Relaxed structures: Al0.5Ga0.5As0.875Sb0.125/In0.4375Al0.5625P on GaAs(001)

Each layer is strained to the substrate's lattice, and an alloy is one quasirandom cell.

A superlattice of the two layers (Al26As21Ga12In10P24Sb3), relaxed in r2SCAN:
96
Lattice="7.9917 0 0 0 7.9917 0 0 0 34.2344" pbc="T T T"
Ga 0.062 4.013 0.648
Ga 3.931 4.011 0.709
Al 7.983 7.981 0.73
Ga 4 7.981 0.791
As 1.977 0.01 2.181
As 1.979 3.987 2.167
Sb 6.011 4.01 2.217
As 6.013 7.981 2.205
Al 1.99 1.997 3.625
Ga 1.984 5.994 3.595
Al 6 1.897 3.719
Al 6.01 6.098 3.731
As 0.023 1.983 5.106
As 3.972 1.985 5.09
As 0.032 6.011 5.107
As 3.965 6.015 5.053
Al 0.021 -0.001 6.54
Al 0.003 3.999 6.514
Ga 3.988 4.026 6.483
Al 3.974 7.972 6.507
As 2.009 4.014 7.932
As 5.978 4.019 7.923
As 2.012 7.973 7.937
As 5.979 7.969 7.925
Ga 2.07 1.988 9.309
Al 5.899 2.001 9.308
Ga 1.998 6.006 9.385
Ga 5.994 5.991 9.406
Sb 0.008 1.989 10.847
As 3.979 1.982 10.803
As 0.018 6.02 10.843
As 3.98 6.007 10.813
Ga 3.92 3.995 12.195
Ga 0.101 4.095 12.328
Ga 3.987 7.989 12.267
Al 0.007 7.898 12.41
As 2.059 4.007 13.776
Sb 5.956 4.002 13.773
As 2.045 7.978 13.773
As 5.948 7.982 13.758
Al 2.05 1.988 15.204
Ga 2.083 5.998 15.22
Al 5.949 1.889 15.29
Al 5.927 6.099 15.285
As 0.013 6.016 16.53
As 0.024 1.97 16.561
As 3.975 1.968 16.761
As 4 6.021 16.774
Al 4.008 3.999 18.166
In 7.968 4.009 18.159
In 0.01 7.973 18.215
Al 3.988 7.985 18.243
P 5.879 3.988 19.623
P 2.101 4.083 19.55
P 2.093 7.904 19.642
P 5.902 0.004 19.67
In 2.045 2.028 21.033
Al 5.948 2.015 20.982
Al 2.045 5.963 20.98
Al 5.947 5.972 20.961
P 7.985 5.888 22.224
P 7.87 2.098 22.355
P 4.004 5.986 22.357
P 4.125 1.999 22.487
Al 4.028 4.028 23.731
Al 7.952 4.032 23.718
Al 4.03 7.954 23.728
In 7.95 7.951 23.726
P 2.005 3.998 24.977
P 2.107 0 25.071
P 5.979 4.11 25.095
P 5.874 7.881 25.191
In 2.064 2.025 26.575
In 5.939 2.025 26.569
In 2.062 5.969 26.575
Al 5.944 5.97 26.57
P 7.886 5.983 27.883
P 0.002 2.006 28.007
P 4.121 5.968 28.102
P 4.007 2.016 28.221
Al 4.033 4.027 29.508
In 7.95 4.036 29.483
In 7.94 7.949 29.453
Al 4.042 7.955 29.461
P 2.095 7.862 30.79
P 2.091 4.114 30.853
P 5.894 4 30.99
P 5.89 7.988 30.966
In 2.029 1.966 32.204
Al 2.034 6.017 32.25
Al 5.957 1.993 32.294
Al 5.957 6 32.298
P 7.922 1.977 33.63
P 0.019 6.021 33.561
P 3.975 6.017 33.64
P 4.061 1.98 33.707
